Relaxed surfaces of AgC6F5 (Cmcm)

Miller indices refer to the conventional cell with roughly a = 9.9 Å, b = 11.4 Å, c = 5.6 Å. A slab's termination, or an adsorbate's site, needn't be the most stable one. Unless it was free, the lattice is the bulk crystal's, which may come from another functional.

A (110) slab (4 Ag, 24 C and 20 F atoms), relaxed in r2SCAN+rVV10:
48
Lattice="5.517 0 0 0 7.4304 0 0 0 31.1814" pbc="T T F"
F 4.138 5.554 7.209
F 4.138 2.997 8.108
C 4.138 5.313 8.516
F 4.138 0.163 8.959
C 4.138 3.999 8.971
C 4.138 6.343 9.442
C 4.138 3.741 10.335
F 4.138 2.476 10.768
C 4.138 6.136 10.824
C 4.138 4.799 11.223
F 1.379 2.904 11.294
Ag 0.002 7.414 11.924
Ag 2.756 7.414 11.924
F 4.138 4.486 12.533
C 1.379 2.607 12.606
C 1.379 1.275 13.019
F 1.379 4.939 13.047
C 1.379 3.675 13.483
C 1.379 1.084 14.401
F 4.138 6.663 14.552
C 1.379 3.428 14.847
F 1.379 7.269 14.91
C 1.379 2.123 15.312
F 4.138 4.118 15.475
F 1.379 4.441 15.706
C 4.138 6.436 15.869
F 4.138 1.29 16.272
C 4.138 5.131 16.335
F 1.379 1.896 16.63
C 4.138 0.045 16.78
C 4.138 4.884 17.698
F 4.138 3.621 18.135
C 4.138 7.285 18.163
F 1.379 4.074 18.649
C 4.138 5.952 18.576
Ag 2.761 1.145 19.257
Ag 5.515 1.145 19.257
F 4.138 5.655 19.888
C 1.379 3.76 19.958
C 1.379 2.424 20.357
F 1.379 6.084 20.414
C 1.379 4.818 20.847
C 1.379 2.216 21.739
F 1.379 0.966 22.222
C 1.379 4.56 22.211
C 1.379 3.246 22.666
F 1.379 5.563 23.074
F 1.379 3.005 23.973

A (310) slab (8 Ag, 48 C and 40 F atoms), relaxed in r2SCAN+rVV10:
96
Lattice="5.517 0 0 0 17.5958 0 0 0 30.7026" pbc="T T F"
F 4.138 14.005 7.219
F 4.138 16.584 7.987
C 4.138 14.318 8.51
F 1.379 2.361 8.925
C 4.138 15.637 8.936
F 4.138 12.037 9.083
C 4.138 13.304 9.462
F 1.379 4.972 9.615
C 1.379 2.678 10.226
F 4.138 7.217 10.252
C 4.138 16.01 10.282
C 1.379 4.026 10.548
Ag 2.76 0.034 10.751
Ag 5.516 0.034 10.751
C 4.138 13.625 10.813
F 4.138 9.794 11.043
C 1.379 1.661 11.184
C 4.138 14.953 11.192
C 4.138 7.526 11.545
F 4.138 12.646 11.724
C 1.379 4.389 11.888
C 4.138 8.84 11.984
F 1.379 13.163 11.993
F 4.138 5.24 12.096
F 1.379 5.675 12.224
C 1.379 2.088 12.512
C 4.138 6.51 12.49
F 4.138 15.202 12.516
F 1.379 15.759 12.679
C 1.379 3.42 12.878
C 4.138 9.199 13.335
C 1.379 13.469 13.303
F 4.138 0.345 13.471
F 1.379 1.185 13.511
C 1.379 14.813 13.625
C 4.138 6.81 13.842
Ag 0.002 10.816 13.82
Ag 2.756 10.816 13.82
F 4.138 2.946 14.116
F 1.379 3.793 14.163
C 4.138 8.134 14.236
C 1.379 12.451 14.257
F 4.138 5.814 14.735
C 4.138 0.717 14.755
C 1.379 15.188 14.959
C 4.138 2.05 15.119
F 1.379 6.566 15.142
F 1.379 16.475 15.288
F 4.138 16.055 15.415
F 4.138 8.369 15.561
C 1.379 12.885 15.583
C 4.138 17.342 15.744
C 1.379 14.218 15.948
F 1.379 9.121 15.967
C 4.138 2.483 16.446
C 1.379 6.801 16.467
F 4.138 11.142 16.54
F 1.379 11.989 16.586
Ag 2.761 4.119 16.883
Ag 5.515 4.119 16.883
C 1.379 8.125 16.861
C 4.138 0.121 17.077
F 4.138 13.75 17.192
F 1.379 14.59 17.232
C 4.138 1.465 17.4
C 1.379 5.736 17.367
C 4.138 11.515 17.825
F 4.138 16.771 18.023
C 1.379 8.425 18.213
C 4.138 12.847 18.19
F 1.379 17.329 18.187
F 4.138 9.26 18.478
F 1.379 9.695 18.607
F 4.138 1.772 18.709
C 1.379 6.094 18.719
C 4.138 10.546 18.815
F 1.379 2.289 18.979
C 1.379 7.408 19.158
C 4.138 13.273 19.518
C 1.379 17.578 19.51
F 1.379 5.14 19.659
C 1.379 1.31 19.89
Ag 0.001 14.9 19.952
Ag 2.757 14.9 19.952
C 4.138 10.909 20.154
C 1.379 16.521 20.421
F 1.379 7.717 20.45
C 4.138 12.257 20.477
F 4.138 9.963 21.087
C 1.379 1.631 21.241
F 1.379 2.898 21.62
F 4.138 12.574 21.778
C 1.379 16.894 21.767
C 1.379 0.617 22.192
F 1.379 15.947 22.715
F 1.379 0.93 23.484

A (100) slab (6 Ag, 36 C and 30 F atoms), relaxed in r2SCAN+rVV10:
72
Lattice="5.517 0 0 0 11.2783 0 0 0 28.8195" pbc="T T F"
F 1.379 1.743 7.226
F 1.379 4.442 7.175
F 4.138 6.837 7.175
F 4.138 9.536 7.226
C 1.379 3.788 8.332
C 4.138 7.49 8.332
C 1.379 2.404 8.391
C 4.138 8.875 8.391
C 1.379 4.505 9.521
F 4.138 5.444 9.493
F 1.379 5.834 9.493
C 4.138 6.774 9.521
Ag 0 0 9.613
Ag 2.758 0 9.613
C 1.379 1.687 9.591
C 4.138 9.591 9.591
C 1.379 3.843 10.738
C 4.138 7.435 10.738
C 1.379 2.462 10.752
C 4.138 8.817 10.752
F 1.379 4.553 11.872
F 4.138 6.725 11.872
F 1.379 1.868 11.959
F 4.138 3.811 12.039
F 1.379 7.467 12.039
F 4.138 9.41 11.959
F 4.138 1.13 12.06
F 1.379 10.148 12.06
C 4.138 1.812 13.212
C 4.138 3.194 13.233
C 1.379 8.085 13.233
C 1.379 9.467 13.212
F 1.379 0.211 14.41
C 4.138 1.118 14.41
C 4.138 3.944 14.41
Ag 0 5.639 14.41
Ag 2.758 5.639 14.41
C 1.379 7.334 14.41
C 1.379 10.161 14.41
F 4.138 11.067 14.41
C 4.138 1.812 15.608
C 4.138 3.194 15.587
C 1.379 8.085 15.587
C 1.379 9.467 15.608
F 4.138 1.13 16.759
F 4.138 3.811 16.781
F 1.379 7.467 16.781
F 1.379 10.148 16.759
F 1.379 1.868 16.86
F 1.379 4.553 16.948
F 4.138 6.725 16.948
F 4.138 9.41 16.86
C 1.379 2.462 18.068
C 1.379 3.843 18.081
C 4.138 7.435 18.081
C 4.138 8.817 18.068
Ag 0 0 19.206
Ag 2.758 0 19.206
C 1.379 1.687 19.228
C 4.138 9.591 19.228
C 1.379 4.505 19.299
F 4.138 5.444 19.327
F 1.379 5.834 19.327
C 4.138 6.774 19.299
C 1.379 2.404 20.428
C 4.138 8.875 20.428
C 1.379 3.788 20.487
C 4.138 7.49 20.487
F 1.379 1.743 21.593
F 1.379 4.442 21.644
F 4.138 6.837 21.644
F 4.138 9.536 21.593

A (311) slab (10 Ag, 60 C and 50 F atoms), relaxed in r2SCAN+rVV10 with the first 49 atoms held:
120
Lattice="9.2547 0 0 3.5834 12.0331 0 0 0 29.9628" pbc="T T F"
Ag 7.61 1.754 12.278
C 7.821 3.913 12.548
F 5.016 9.913 12.607
C 9.261 9.493 12.686
F 2.791 3.375 12.756
C 9.747 5.338 13.041
F 8.451 8.489 13.004
F 3.372 7.89 13.232
C 11.141 10.879 13.174
F 1.169 1.346 13.416
C 8.893 4.296 13.354
C 10.311 9.831 13.524
Ag 5.966 3.509 13.63
C 5.204 9.22 13.735
F 10.763 5.672 13.844
C 3.039 2.721 13.905
F 12.143 11.161 14.027
C 4.374 8.172 14.085
C 2.185 1.68 14.218
F 7.064 10.562 14.255
F 9.141 3.643 14.503
C 6.254 9.558 14.574
C 4.111 3.105 14.712
F 10.499 9.138 14.652
Ag 4.321 5.263 14.981
F 7.399 1.388 15.31
C 4.532 7.421 15.251
C 2.389 0.969 15.389
F 8.757 6.884 15.459
C 6.458 8.846 15.745
F 5.163 11.998 15.708
C 4.269 2.355 15.878
F 9.338 11.399 15.936
F 7.134 4.855 16.119
C 5.604 7.805 16.057
C 3.438 1.307 16.228
Ag 2.677 7.018 16.333
C 7.587 0.696 16.438
F 7.474 9.181 16.547
C 9.004 6.23 16.609
F 5.27 2.636 16.731
C 10.34 11.681 16.788
C 8.15 5.189 16.922
F 9.446 2.037 16.959
F 5.852 7.152 17.207
C 8.636 1.033 17.277
F 3.626 0.614 17.356
C 10.077 6.614 17.415
Ag 10.287 8.772 17.685
F 11.294 6.923 7.181
F 4.008 8.77 7.151
F 2.182 2.891 7.272
F 0.639 0.772 7.904
C 2.895 7.012 8.199
C 3.907 7.958 8.215
C 2.43 2.181 8.372
C 1.653 1.091 8.725
F 4.257 3.576 8.868
Ag 6.946 8.263 9.071
C 3.494 2.537 9.19
F 1.819 5.22 9.275
C 2.775 6.143 9.274
C 4.788 8.1 9.285
Ag 5.146 10.216 9.672
C 1.877 0.33 9.874
F 8.34 6.39 9.87
F 9.728 11.853 10.006
C 3.764 1.812 10.341
C 4.628 7.196 10.337
C 3.648 6.224 10.351
F 6.643 4.39 10.534
C 2.955 0.736 10.661
F 8.1 9.83 10.656
Ag 0.04 0.015 11.012
C 8.495 5.698 11.034
F 4.794 2.16 11.112
C 9.95 11.225 11.176
C 7.653 4.661 11.38
F 3.53 5.367 11.354
F 5.481 7.228 11.377
F 10.349 7.049 11.533
C 9.101 10.186 11.497
F 3.251 0.073 11.789
C 9.546 6.041 11.867
C 10.998 11.625 12.003
F 4.024 5.109 18.016
C 10.494 10.933 17.954
C 8.364 4.474 18.09
F 5.471 10.366 18.118
F 7.565 3.459 18.392
C 8.829 0.338 18.462
F 2.624 2.876 18.493
C 10.228 5.876 18.594
F 3.795 8.401 18.818
C 11.554 11.327 18.773
C 9.407 4.813 18.94
Ag 8.647 10.51 19.049
C 4.34 4.329 19.079
F 0.57 0.688 19.27
C 3.663 3.15 19.332
C 5.687 9.748 19.304
F 1.943 6.194 19.455
F 6.114 5.789 19.621
C 4.798 8.748 19.643
C 5.41 4.679 19.882
F 11.773 10.688 19.928
F 9.596 4.123 20.053
C 6.758 10.128 20.108
Ag 3.47 0.25 20.319
C 4.03 2.261 20.319
C 4.953 8.082 20.849
C 5.79 3.845 20.921
C 5.101 2.654 21.103
F 4.11 7.116 21.183
C 6.885 9.412 21.3
F 6.843 4.181 21.67
C 6.009 8.41 21.688
F 5.557 1.841 22.074
F 7.9 9.686 22.13
F 6.166 7.75 22.83
